Relaxed structures from a DFT study of the asymmetric 51.7° grain boundary (6 -8 5)/(2 0 -1) (Σ25) in L12 Al3Sc

They can include metastable forms and reference structures, such as a clean host or a free molecule. Learned potentials proposed many of the starting structures, and made any amorphous part.

A form of the boundary (261 Al and 87 Sc atoms), relaxed in r2SCAN:
348
Lattice="12.2598 0 0.0135 -1.3622 15.2299 -0.0043 1.9675 -2.1108 32.6569" pbc="T T T"
Al 0 0 0
Al -0.681 7.615 0
Al 0.688 2.805 0.201
Sc 0.001 10.408 0.203
Al 1.366 5.6 0.403
Al 0.69 13.211 0.402
Sc 2.728 0.778 0.607
Al 2.043 8.391 0.609
Al 3.404 3.585 0.762
Al 2.723 11.201 0.801
Sc 4.091 6.387 0.927
Al 3.408 14.004 0.958
Al 5.452 1.566 1.102
Al 4.758 9.192 1.147
Al 6.112 4.368 1.241
Sc 5.441 11.994 1.304
Al 6.804 7.204 1.42
Al 6.115 14.816 1.422
Sc 8.176 2.402 1.601
Al 7.479 9.996 1.621
Al 8.858 5.194 1.76
Al 8.173 12.804 1.767
Al 10.217 0.374 1.963
Sc 9.53 7.992 1.967
Al 10.905 3.194 2.177
Al 10.216 10.788 2.177
Al 11.593 5.98 2.387
Sc 10.911 13.575 2.383
Al 0.696 1.158 2.576
Al 0.009 8.76 2.582
Sc 1.357 3.959 2.8
Al 0.679 11.556 2.802
Al 2.062 6.752 2.984
Al 1.382 14.363 2.992
Al 3.414 1.936 3.195
Sc 2.705 9.544 3.208
Al 4.069 4.732 3.33
Al 3.408 12.352 3.384
Al 4.763 7.57 3.544
Sc 5.448 -0.052 3.579
Al 6.124 2.739 3.641
Sc 6.782 5.543 3.691
Al 5.416 10.324 3.754
Al 6.095 13.164 3.77
Al 8.17 0.772 3.927
Al 7.464 8.348 3.99
Sc 8.148 11.194 4.127
Al 8.876 3.573 4.155
Al 9.542 6.316 4.314
Al 8.862 13.955 4.287
Sc 10.907 1.554 4.51
Al 10.214 9.178 4.511
Al 11.573 4.358 4.839
Al 10.86 11.954 4.823
Sc 0.039 7.14 4.997
Al -0.68 14.732 4.953
Al 1.366 2.317 5.185
Al 0.659 9.938 5.225
Al 2.05 5.074 5.403
Sc 1.327 12.715 5.383
Al 2.744 7.932 5.629
Al 3.421 0.269 5.691
Sc 4.122 3.032 5.794
Al 4.785 5.852 5.885
Al 3.387 10.714 5.886
Al 6.867 3.927 6.002
Al 4.078 13.44 5.998
Al 7.435 6.595 6.122
Sc 6.815 14.285 6.138
Al 6.169 11.549 6.231
Al 8.75 1.949 6.429
Al 8.194 9.502 6.381
Sc 5.454 8.645 6.453
Al 10.045 7.551 6.611
Al 10.809 -0.15 6.724
Al 5.989 0.813 6.836
Sc 9.503 4.78 6.906
Al 8.862 12.375 6.878
Al 11.478 2.721 7.156
Sc 10.82 10.285 7.183
Sc 1.191 0.662 7.486
Al -0.026 5.43 7.639
Al 11.47 13.082 7.577
Al 0.653 8.397 7.67
Al 1.894 3.441 7.837
Al 1.27 11.148 7.848
Sc 2.8 6.214 7.879
Al 2.145 13.837 7.975
Al 5.784 3.317 8.224
Al 4.904 10.845 8.31
Al 8.612 0.286 8.444
Al 7.861 7.716 8.35
Al 3.112 8.987 8.715
Al 5.687 6.018 8.781
Sc 3.837 1.36 8.917
Sc 5.085 13.666 8.901
Al 8.583 2.907 9.047
Sc 7.744 10.563 8.959
Al 11.267 -0.064 9.241
Sc 10.604 7.441 9.207
Al 3.671 4.17 9.845
Al 5.689 8.667 9.789
Al 2.978 11.822 9.845
Al 11.267 2.574 9.872
Al 8.532 5.543 9.86
Al 7.853 13.297 9.862
Al 1.73 -0.494 9.965
Al 6.49 1.132 9.96
Al 0.976 6.957 10.018
Al 10.408 10.147 10.047
Al 1.653 2.241 10.626
Sc 0.929 9.865 10.594
Al 11.253 5.253 10.799
Al 5.764 11.5 10.81
Sc 10.553 12.901 10.805
Al 3.072 14.487 10.819
Sc 6.451 3.834 10.885
Sc 3.707 6.874 10.854
Al 8.483 8.399 10.894
Sc 9.192 0.78 11.028
Al 3.679 9.637 11.622
Al 4.381 2.013 11.711
Al 1.695 4.972 11.703
Al 6.445 6.561 11.683
Al 8.474 11.139 11.73
Al 1.004 12.632 11.697
Al 5.78 14.171 11.741
Al 11.95 0.441 11.796
Al 9.188 3.51 11.784
Al 11.222 8.079 11.803
Sc 11.926 3.177 12.643
Al 4.39 4.74 12.642
Al 1.673 7.795 12.631
Sc 6.41 9.303 12.616
Al 11.233 10.81 12.625
Sc 3.723 12.348 12.641
Sc 2.39 0.157 12.677
Al 7.115 1.698 12.701
Sc 9.162 6.237 12.663
Al 8.512 13.833 12.685
Al 1.672 10.507 13.518
Al 5.1 -0.138 13.571
Al 9.882 1.391 13.64
Al 2.362 2.904 13.558
Al 7.127 4.435 13.6
Al 11.905 5.931 13.561
Al 4.397 7.48 13.561
Al 9.161 8.991 13.587
Al 6.448 12.041 13.576
Al 11.235 13.539 13.576
Sc 7.825 -0.451 14.507
Al 12.602 1.078 14.507
Sc 5.07 2.609 14.485
Al 9.866 4.122 14.508
Sc 2.37 5.65 14.498
Al 7.122 7.164 14.486
Sc 11.897 8.685 14.502
Al 4.389 10.21 14.462
Sc 9.177 11.727 14.5
Al 1.678 13.245 14.471
Al 10.544 -0.762 15.427
Al 3.054 0.767 15.412
Al 7.81 2.295 15.439
Al 12.584 3.82 15.408
Al 5.093 5.343 15.416
Al 9.856 6.852 15.411
Al 2.359 8.388 15.392
Al 7.128 9.903 15.399
Al 11.9 11.428 15.392
Al 4.401 12.955 15.4
Al 5.769 0.468 16.321
Al 3.048 3.511 16.325
Al 0.321 6.557 16.327
Sc 5.08 8.082 16.304
Al 9.853 9.602 16.329
Sc 2.355 11.125 16.301
Al 7.132 12.645 16.333
Sc -0.36 14.171 16.323
Sc 10.546 1.989 16.353
Sc 7.821 5.031 16.351
Al 3.045 6.261 17.243
Al 7.808 7.77 17.238
Al 0.317 9.294 17.246
Al 5.091 10.818 17.216
Al 9.848 12.346 17.243
Al 2.357 13.875 17.227
Al 8.5 0.158 17.255
Al 1.001 1.685 17.262
Al 5.774 3.21 17.255
Al 10.542 4.725 17.262
Al 3.035 8.991 18.147
Al 0.299 12.035 18.147
Sc 5.076 13.564 18.147
Al 11.223 -0.132 18.183
Sc 3.725 1.386 18.154
Al 8.512 2.903 18.193
Sc 1.004 4.428 18.152
Al 5.779 5.949 18.168
Sc 10.531 7.463 18.157
Sc 7.831 10.504 18.17
Al 3.019 11.722 19.014
Al 1.666 -0.426 19.078
Al 6.453 1.072 19.079
Al 11.229 2.606 19.136
Al 3.74 4.122 19.067
Al 8.504 5.633 19.094
Al 0.996 7.182 19.093
Al 5.774 8.678 19.055
Al 10.539 10.209 19.096
Al 7.802 13.251 19.084
Al 4.389 -0.72 19.969
Sc 9.178 0.766 20.013
Al 1.668 2.303 20.029
Sc 6.492 3.81 20.038
Al 11.228 5.318 20.023
Sc 3.739 6.876 19.992
Al 8.511 8.373 20.012
Sc 0.976 9.936 20.011
Al 5.786 11.415 19.953
Sc 10.511 12.956 19.978
Al 7.121 -1.058 20.913
Al 4.427 1.974 20.925
Al 1.679 5.034 20.852
Al 3.713 9.603 20.871
Al 8.52 11.1 20.944
Al 0.951 12.672 20.858
Al 11.897 0.481 20.957
Al 9.223 3.476 21.032
Al 6.456 6.552 20.971
Al 11.206 8.141 20.952
Sc 3.709 12.333 21.626
Al 9.829 -1.374 21.836
Sc 2.348 0.212 21.849
Al 7.137 1.613 21.845
Al 4.418 4.714 21.76
Sc 9.194 6.239 21.8
Sc 6.45 9.279 21.769
Al 1.648 7.861 21.856
Al 11.248 10.872 22.028
Sc 11.972 3.248 22.06
Al 2.493 2.966 22.608
Al 11.925 6.156 22.637
Al 6.411 11.981 22.694
Al 11.172 13.607 22.69
Al 5.048 -0.184 22.792
Al 9.923 1.291 22.809
Al 4.37 7.571 22.795
Al 9.23 8.943 22.81
Al 1.635 10.539 22.782
Al 7.212 4.446 22.865
Sc 2.297 5.672 23.448
Al 1.634 13.178 23.414
Al 4.318 10.206 23.607
Sc 5.157 2.55 23.695
Sc 9.064 11.753 23.737
Sc 7.816 -0.553 23.753
Al 9.79 4.126 23.94
Al 7.214 7.095 23.873
Al 4.289 12.827 24.21
Al 7.997 2.268 24.345
Al 5.04 5.397 24.304
Al 7.117 9.796 24.43
Al 10.756 -0.724 24.679
Al 11.631 1.966 24.807
Sc 10.101 6.899 24.775
Al 11.007 9.672 24.818
Al 12.248 4.716 24.984
Al 12.927 7.683 25.016
Al 1.431 0.031 25.077
Sc 11.71 12.451 25.168
Sc 2.081 2.828 25.471
Al 1.423 10.392 25.498
Sc 3.398 8.333 25.749
Al 4.039 0.738 25.776
Al 6.912 12.3 25.818
Al 2.092 13.263 25.93
Al 2.856 5.562 26.043
Sc 7.447 4.469 26.202
Al 4.151 11.164 26.225
Al 4.707 3.611 26.273
Al 6.732 1.564 26.423
Sc 6.086 -1.172 26.516
Al 5.466 6.518 26.533
Al 8.823 -0.327 26.656
Al 6.034 9.186 26.652
Al 9.514 2.399 26.768
Al 8.117 7.261 26.77
Sc 8.779 10.081 26.861
Al 10.157 5.181 27.025
Al 9.48 12.844 26.963
Sc 11.574 0.398 27.272
Al 10.851 8.039 27.251
Al 12.242 3.175 27.429
Al 11.536 10.796 27.469
Al 13.581 -1.619 27.701
Sc 12.862 5.973 27.657
Al 2.041 1.159 27.832
Al 1.329 8.755 27.815
Al 2.687 3.935 28.143
Sc 1.994 11.559 28.144
Al 3.359 6.797 28.34
Al 4.039 -0.842 28.367
Sc 4.754 1.92 28.527
Al 4.025 9.54 28.499
Al 5.437 4.765 28.665
Al 4.731 12.341 28.727
Al 6.806 -0.051 28.884
Al 7.485 2.789 28.9
Sc 6.119 7.571 28.963
Al 6.777 10.374 29.014
Al 8.138 5.543 29.11
Sc 7.454 13.165 29.075
Al 9.493 0.761 29.27
Al 8.832 8.381 29.324
Sc 10.196 3.569 29.447
Al 9.487 11.177 29.459
Al 11.519 -1.25 29.662
Al 10.839 6.361 29.671
Al 12.223 1.557 29.852
Sc 11.544 9.154 29.855
Al 12.892 4.353 30.072
Al 12.205 11.955 30.078
Sc 1.99 -0.462 30.272
Al 1.308 7.133 30.267
Al 2.685 2.325 30.477
Al 1.996 9.919 30.477
Sc 3.371 5.121 30.687
Al 2.684 12.739 30.691
Al 4.728 0.309 30.887
Al 4.043 7.919 30.894
Al 5.422 3.117 31.033
Sc 4.725 10.711 31.053
Al 6.786 -1.703 31.232
Al 6.097 5.909 31.234
Sc 7.461 1.119 31.35
Al 6.789 8.745 31.413
Al 8.144 3.921 31.508
Al 7.449 11.547 31.553
Al 9.493 -0.891 31.697
Sc 8.81 6.726 31.727
Al 10.178 1.912 31.853
Al 9.497 9.528 31.892
Al 10.858 4.722 32.046
Sc 10.173 12.335 32.047
Al 12.212 -0.098 32.252
Al 11.535 7.513 32.251
Sc 12.9 2.706 32.451
Al 12.213 10.308 32.453

A form of the boundary (261 Al and 87 Sc atoms), relaxed in r2SCAN:
348
Lattice="12.2598 0 -0.0004 -1.3622 15.2299 0.017 2.0089 -2.1567 32.6527" pbc="T T T"
Al 0 0 0
Al 0.688 2.805 0.201
Sc 0.001 10.408 0.203
Al 1.366 5.6 0.403
Al 0.69 13.211 0.402
Sc 2.728 0.778 0.607
Al 2.044 8.391 0.609
Al 3.404 3.585 0.762
Al 2.723 11.201 0.801
Sc 4.091 6.387 0.926
Al 3.408 14.004 0.958
Al 5.452 1.566 1.102
Al 4.757 9.192 1.147
Al 6.112 4.368 1.241
Sc 5.441 11.994 1.304
Al 6.804 7.204 1.42
Al 6.115 14.815 1.423
Sc 8.176 2.401 1.602
Al 7.48 9.996 1.622
Al 8.858 5.194 1.76
Al 8.173 12.804 1.768
Al 10.217 0.374 1.963
Sc 9.53 7.991 1.967
Al 10.905 3.194 2.177
Al 10.216 10.788 2.177
Al 11.593 5.98 2.387
Sc 10.911 13.575 2.383
Al 0.696 1.158 2.576
Al 0.009 8.76 2.582
Sc 1.358 3.958 2.799
Al 0.679 11.556 2.802
Al 2.063 6.752 2.983
Al 1.382 14.362 2.992
Al 3.414 1.935 3.195
Sc 2.705 9.543 3.207
Al 4.069 4.732 3.33
Al 3.408 12.351 3.384
Al 4.763 7.57 3.544
Sc 5.447 -0.052 3.579
Al 6.124 2.739 3.641
Sc 6.783 5.542 3.691
Al 5.416 10.323 3.755
Al 6.095 13.164 3.77
Al 8.17 0.772 3.927
Al 7.464 8.347 3.99
Sc 8.148 11.193 4.127
Al 8.876 3.573 4.156
Al 9.542 6.316 4.315
Al 8.862 13.955 4.287
Sc 10.907 1.553 4.511
Al 10.214 9.177 4.512
Al 11.573 4.357 4.839
Al 10.86 11.953 4.823
Sc 0.04 7.14 4.996
Al -0.679 14.732 4.953
Al 1.366 2.317 5.185
Al 0.66 9.938 5.225
Al 2.051 5.074 5.403
Sc 1.327 12.715 5.383
Al 2.745 7.932 5.629
Al 3.421 0.269 5.692
Sc 4.122 3.032 5.794
Al 4.785 5.852 5.884
Al 3.388 10.713 5.886
Al 6.866 3.928 6.001
Al 4.079 13.439 5.998
Al 7.437 6.596 6.121
Sc 6.815 14.285 6.138
Al 6.17 11.548 6.232
Al 8.749 1.949 6.43
Al 8.195 9.501 6.382
Sc 5.455 8.642 6.459
Al 10.048 7.55 6.612
Al 10.809 -0.15 6.724
Al 5.99 0.812 6.834
Sc 9.503 4.78 6.906
Al 8.862 12.374 6.878
Al 11.478 2.721 7.155
Sc 10.821 10.285 7.183
Sc 1.191 0.662 7.487
Al -0.025 5.43 7.638
Al 11.469 13.082 7.579
Al 0.653 8.395 7.67
Al 1.893 3.44 7.838
Al 1.27 11.146 7.848
Sc 2.801 6.212 7.879
Al 2.145 13.836 7.976
Al 5.788 3.314 8.224
Al 4.904 10.843 8.31
Al 8.613 0.285 8.445
Al 7.862 7.715 8.35
Al 3.112 8.985 8.716
Al 5.687 6.016 8.779
Sc 3.839 1.359 8.917
Sc 5.087 13.664 8.901
Al 8.586 2.906 9.049
Sc 7.745 10.562 8.959
Al 11.268 -0.068 9.241
Sc 10.605 7.439 9.208
Al 3.674 4.169 9.844
Al 5.691 8.666 9.79
Al 2.979 11.821 9.846
Al 11.27 2.57 9.871
Al 8.533 5.542 9.861
Al 7.855 13.296 9.864
Al 1.731 -0.495 9.965
Al 6.492 1.13 9.961
Al 0.977 6.956 10.017
Al 10.41 10.145 10.047
Al 1.656 2.239 10.627
Sc 0.931 9.864 10.595
Al 11.254 5.25 10.798
Al 5.766 11.498 10.81
Sc 10.555 12.899 10.807
Al 3.074 14.485 10.819
Sc 6.453 3.832 10.885
Sc 3.708 6.872 10.854
Al 8.485 8.398 10.895
Sc 9.194 0.778 11.029
Al 3.68 9.636 11.622
Al 4.383 2.011 11.71
Al 1.697 4.97 11.702
Al 6.447 6.559 11.683
Al 8.476 11.138 11.73
Al 1.006 12.63 11.698
Al 5.782 14.17 11.742
Al 11.952 0.44 11.797
Al 9.19 3.509 11.784
Al 11.224 8.077 11.803
Sc 11.928 3.176 12.643
Al 4.392 4.738 12.642
Al 1.675 7.794 12.632
Sc 6.411 9.301 12.617
Al 11.235 10.808 12.626
Sc 3.725 12.346 12.641
Sc 2.392 0.155 12.677
Al 7.117 1.696 12.702
Sc 9.164 6.235 12.664
Al 8.514 13.831 12.686
Al 1.675 10.505 13.519
Al 5.102 -0.14 13.571
Al 9.884 1.39 13.641
Al 2.364 2.902 13.559
Al 7.13 4.433 13.6
Al 11.908 5.929 13.561
Al 4.399 7.479 13.561
Al 9.163 8.989 13.588
Al 6.45 12.039 13.576
Al 11.237 13.537 13.577
Sc 7.827 -0.452 14.507
Al 12.604 1.076 14.507
Sc 5.072 2.607 14.485
Al 9.868 4.12 14.508
Sc 2.373 5.649 14.498
Al 7.124 7.162 14.486
Sc 11.899 8.683 14.502
Al 4.391 10.208 14.462
Sc 9.179 11.726 14.501
Al 1.681 13.244 14.472
Al 10.546 -0.764 15.428
Al 3.056 0.766 15.412
Al 7.812 2.294 15.439
Al 12.586 3.818 15.408
Al 5.096 5.341 15.416
Al 9.858 6.85 15.412
Al 2.361 8.386 15.392
Al 7.13 9.901 15.4
Al 11.902 11.426 15.392
Al 4.403 12.953 15.4
Sc 1.004 -1.06 16.328
Al 5.772 0.467 16.322
Al 3.05 3.509 16.326
Al 0.323 6.555 16.328
Sc 5.082 8.081 16.304
Al 9.855 9.601 16.329
Sc 2.357 11.123 16.302
Al 7.134 12.643 16.333
Sc 10.548 1.987 16.353
Sc 7.823 5.029 16.351
Al 3.047 6.259 17.244
Al 7.81 7.768 17.239
Al 0.319 9.292 17.247
Al 5.093 10.816 17.216
Al 9.85 12.344 17.243
Al 2.359 13.873 17.227
Al 8.503 0.156 17.255
Al 1.003 1.683 17.263
Al 5.776 3.208 17.255
Al 10.544 4.723 17.263
Al 3.037 8.989 18.147
Al 0.302 12.033 18.148
Sc 5.079 13.562 18.148
Al 11.225 -0.134 18.184
Sc 3.727 1.384 18.154
Al 8.515 2.902 18.193
Sc 1.006 4.427 18.153
Al 5.781 5.947 18.169
Sc 10.533 7.461 18.158
Sc 7.833 10.503 18.17
Al 3.021 11.72 19.014
Al 1.668 -0.428 19.079
Al 6.456 1.07 19.079
Al 11.231 2.604 19.137
Al 3.743 4.121 19.067
Al 8.506 5.631 19.094
Al 0.998 7.18 19.094
Al 5.776 8.677 19.055
Al 10.541 10.208 19.097
Al 7.804 13.249 19.084
Al 4.391 -0.722 19.969
Sc 9.18 0.764 20.014
Al 1.67 2.301 20.029
Sc 6.494 3.808 20.038
Al 11.23 5.316 20.023
Sc 3.742 6.874 19.992
Al 8.513 8.371 20.013
Sc 0.978 9.934 20.012
Al 5.788 11.414 19.954
Sc 10.513 12.954 19.978
Al 7.124 -1.06 20.913
Al 4.43 1.972 20.925
Al 1.682 5.032 20.852
Al 3.715 9.601 20.871
Al 8.522 11.098 20.945
Al 0.953 12.67 20.859
Al 11.899 0.479 20.957
Al 9.225 3.474 21.033
Al 6.458 6.55 20.972
Al 11.209 8.139 20.953
Sc 3.712 12.331 21.626
Al 9.831 -1.376 21.837
Sc 2.351 0.211 21.849
Al 7.14 1.611 21.845
Al 4.421 4.712 21.76
Sc 9.197 6.237 21.801
Sc 6.452 9.277 21.77
Al 1.651 7.859 21.857
Al 11.25 10.87 22.028
Sc 11.974 3.246 22.06
Al 2.495 2.964 22.608
Al 11.928 6.154 22.638
Al 6.413 11.979 22.694
Al 11.175 13.605 22.69
Al 5.05 -0.186 22.791
Al 9.926 1.288 22.809
Al 4.372 7.568 22.794
Al 9.232 8.941 22.811
Al 1.635 10.539 22.784
Al 7.215 4.443 22.865
Sc 2.301 5.67 23.447
Al 1.637 13.178 23.414
Al 4.319 10.204 23.606
Sc 5.16 2.548 23.696
Sc 9.067 11.75 23.738
Sc 7.818 -0.555 23.754
Al 9.793 4.125 23.94
Al 7.218 7.093 23.876
Al 4.292 12.824 24.211
Al 8.001 2.267 24.345
Al 5.043 5.394 24.305
Al 7.117 9.795 24.431
Al 10.76 -0.726 24.68
Al 11.635 1.963 24.807
Sc 10.104 6.898 24.777
Al 11.012 9.67 24.817
Al 12.252 4.714 24.985
Al 12.931 7.679 25.017
Al 1.437 0.028 25.076
Sc 11.714 12.448 25.168
Sc 2.085 2.825 25.472
Al 1.427 10.389 25.5
Sc 3.403 8.33 25.75
Al 4.044 0.736 25.777
Al 6.915 12.297 25.821
Al 2.096 13.26 25.931
Al 2.857 5.56 26.044
Sc 7.451 4.467 26.196
Al 4.156 11.161 26.225
Al 4.71 3.609 26.274
Al 6.735 1.562 26.423
Sc 6.09 -1.175 26.517
Al 5.469 6.514 26.534
Al 8.827 -0.329 26.657
Al 6.039 9.182 26.654
Al 9.518 2.397 26.769
Al 8.12 7.258 26.772
Sc 8.783 10.078 26.861
Al 10.16 5.178 27.026
Al 9.484 12.841 26.963
Sc 11.578 0.395 27.272
Al 10.855 8.036 27.252
Al 12.246 3.171 27.43
Al 11.54 10.793 27.47
Al 13.585 -1.622 27.702
Sc 12.865 5.97 27.659
Al 2.046 1.156 27.832
Al 1.333 8.752 27.816
Al 2.691 3.933 28.143
Sc 1.999 11.556 28.144
Al 3.363 6.794 28.341
Al 4.043 -0.845 28.368
Sc 4.758 1.916 28.528
Al 4.03 9.537 28.499
Al 5.441 4.762 28.665
Al 4.736 12.338 28.728
Al 6.81 -0.054 28.885
Al 7.489 2.787 28.9
Sc 6.123 7.567 28.964
Al 6.781 10.371 29.015
Al 8.142 5.539 29.111
Sc 7.458 13.162 29.076
Al 9.497 0.758 29.271
Al 8.836 8.378 29.325
Sc 10.2 3.566 29.448
Al 9.491 11.174 29.46
Al 11.523 -1.253 29.663
Al 10.842 6.358 29.672
Al 12.227 1.553 29.853
Sc 11.548 9.151 29.856
Al 12.896 4.349 30.073
Al 12.209 11.952 30.079
Sc 1.994 -0.465 30.272
Al 1.312 7.13 30.268
Al 2.689 2.322 30.478
Al 2 9.916 30.478
Sc 3.375 5.118 30.688
Al 2.688 12.736 30.692
Al 4.733 0.306 30.887
Al 4.047 7.916 30.895
Al 5.426 3.113 31.033
Sc 4.729 10.708 31.054
Al 6.79 -1.706 31.233
Al 6.101 5.906 31.235
Sc 7.465 1.115 31.351
Al 6.793 8.741 31.414
Al 8.148 3.918 31.508
Al 7.453 11.544 31.553
Al 9.497 -0.894 31.698
Sc 8.814 6.723 31.729
Al 10.183 1.909 31.854
Al 9.501 9.524 31.893
Al 10.862 4.719 32.047
Sc 10.177 12.332 32.048
Al 12.216 -0.101 32.253
Al 11.539 7.51 32.252
Sc 12.904 2.702 32.452
Al 12.217 10.305 32.454
Al 1.328 5.458 32.653
